Relaxed surfaces of RhGa5 (I4/mcm)

Miller indices refer to the conventional cell with roughly a = 6.3 Å, c = 9.8 Å. A slab's termination, or an adsorbate's site, needn't be the most stable one. Unless it was free, the lattice is the bulk crystal's, which may come from another functional.

A (100) slab (40 Ga and 8 Rh atoms), relaxed in r2SCAN:
48
Lattice="6.4635 0 0 0 9.5903 0 0 0 25.966" pbc="T T F"
Ga 4.323 1.338 7.416
Ga 2.141 3.457 7.416
Ga 2.141 6.133 7.416
Ga 4.323 8.252 7.416
Ga 0.289 0 7.745
Ga 6.174 4.795 7.745
Rh 0 2.398 8.255
Rh 0 7.193 8.255
Ga 2.209 1.334 9.177
Ga 4.254 3.462 9.177
Ga 4.254 6.129 9.177
Ga 2.209 8.257 9.177
Ga 5.507 1.315 10.379
Ga 0.956 3.48 10.379
Ga 0.956 6.11 10.379
Ga 5.507 8.275 10.379
Rh 3.232 2.398 11.36
Rh 3.232 7.193 11.36
Ga 3.322 0 11.529
Ga 3.141 4.795 11.529
Ga 0.969 1.396 12.276
Ga 5.495 3.4 12.276
Ga 5.495 6.191 12.276
Ga 0.969 8.195 12.276
Ga 4.201 1.396 13.69
Ga 2.263 3.4 13.69
Ga 2.263 6.191 13.69
Ga 4.201 8.195 13.69
Ga 0.09 0 14.437
Ga 6.373 4.795 14.437
Rh 0 2.398 14.606
Rh 0 7.193 14.606
Ga 2.276 1.315 15.587
Ga 4.188 3.48 15.587
Ga 4.188 6.11 15.587
Ga 2.276 8.275 15.587
Ga 5.441 1.334 16.789
Ga 1.022 3.462 16.789
Ga 1.022 6.129 16.789
Ga 5.441 8.257 16.789
Rh 3.232 2.398 17.711
Rh 3.232 7.193 17.711
Ga 3.521 0 18.221
Ga 2.942 4.795 18.221
Ga 1.091 1.338 18.55
Ga 5.372 3.457 18.55
Ga 5.372 6.133 18.55
Ga 1.091 8.252 18.55

A (001) slab (60 Ga and 12 Rh atoms), relaxed in r2SCAN:
72
Lattice="6.4635 0 0 0 12.927 0 0 0 28.7254" pbc="T T F"
Ga 3.63 10.438 7.198
Ga 5.391 12.38 7.254
Ga 4.136 1.193 8.691
Ga 0.985 2.373 8.667
Ga 5.497 4.237 8.677
Ga 2.253 5.505 8.69
Ga 4.211 7.301 8.654
Ga 1.022 8.579 8.682
Ga 2.264 12.18 8.657
Ga 5.718 10.396 8.86
Rh 0.03 0.04 9.473
Rh 3.238 9.629 9.518
Rh 3.228 3.283 9.591
Rh 0.009 6.454 9.6
Ga 4.204 11.961 10.563
Ga 2.277 0.994 10.698
Ga 5.552 2.318 10.686
Ga 0.954 4.192 10.71
Ga 4.181 5.522 10.719
Ga 2.303 7.398 10.721
Ga 5.474 8.624 10.726
Ga 1.07 10.693 10.651
Ga 6.411 0.027 11.903
Ga 3.278 9.705 11.946
Ga 3.256 3.27 11.968
Ga 0.019 6.392 11.994
Ga 2.278 0.943 13.339
Ga 5.483 2.24 13.349
Ga 0.975 10.661 13.319
Ga 4.198 11.951 13.329
Ga 0.996 4.212 13.39
Ga 4.205 5.511 13.367
Ga 2.241 7.47 13.361
Ga 5.504 8.721 13.377
Rh 0.007 12.901 14.319
Rh 3.242 3.232 14.363
Rh 0.007 6.489 14.407
Rh 3.226 9.695 14.363
Ga 0.996 2.251 15.336
Ga 5.504 10.669 15.348
Ga 4.205 0.953 15.359
Ga 5.483 4.223 15.376
Ga 2.278 5.52 15.387
Ga 4.198 7.439 15.396
Ga 0.975 8.73 15.407
Ga 2.241 11.921 15.365
Ga 0.019 0.071 16.732
Ga 3.256 3.193 16.757
Ga 6.411 6.437 16.822
Ga 3.278 9.686 16.779
Ga 4.181 0.941 18.006
Ga 0.954 2.272 18.016
Ga 5.552 4.145 18.039
Ga 2.277 5.469 18.028
Ga 5.474 10.766 17.999
Ga 2.303 11.992 18.004
Ga 1.07 8.697 18.074
Ga 4.204 7.43 18.163
Rh 0.009 0.01 19.125
Rh 3.228 3.18 19.135
Rh 3.238 9.762 19.208
Rh 0.03 6.424 19.253
Ga 5.718 8.994 19.865
Ga 2.253 0.959 20.035
Ga 5.497 2.226 20.048
Ga 4.136 5.271 20.034
Ga 1.022 10.811 20.043
Ga 0.985 4.091 20.058
Ga 2.264 7.211 20.068
Ga 4.211 12.089 20.071
Ga 5.391 7.011 21.472
Ga 3.63 8.952 21.528
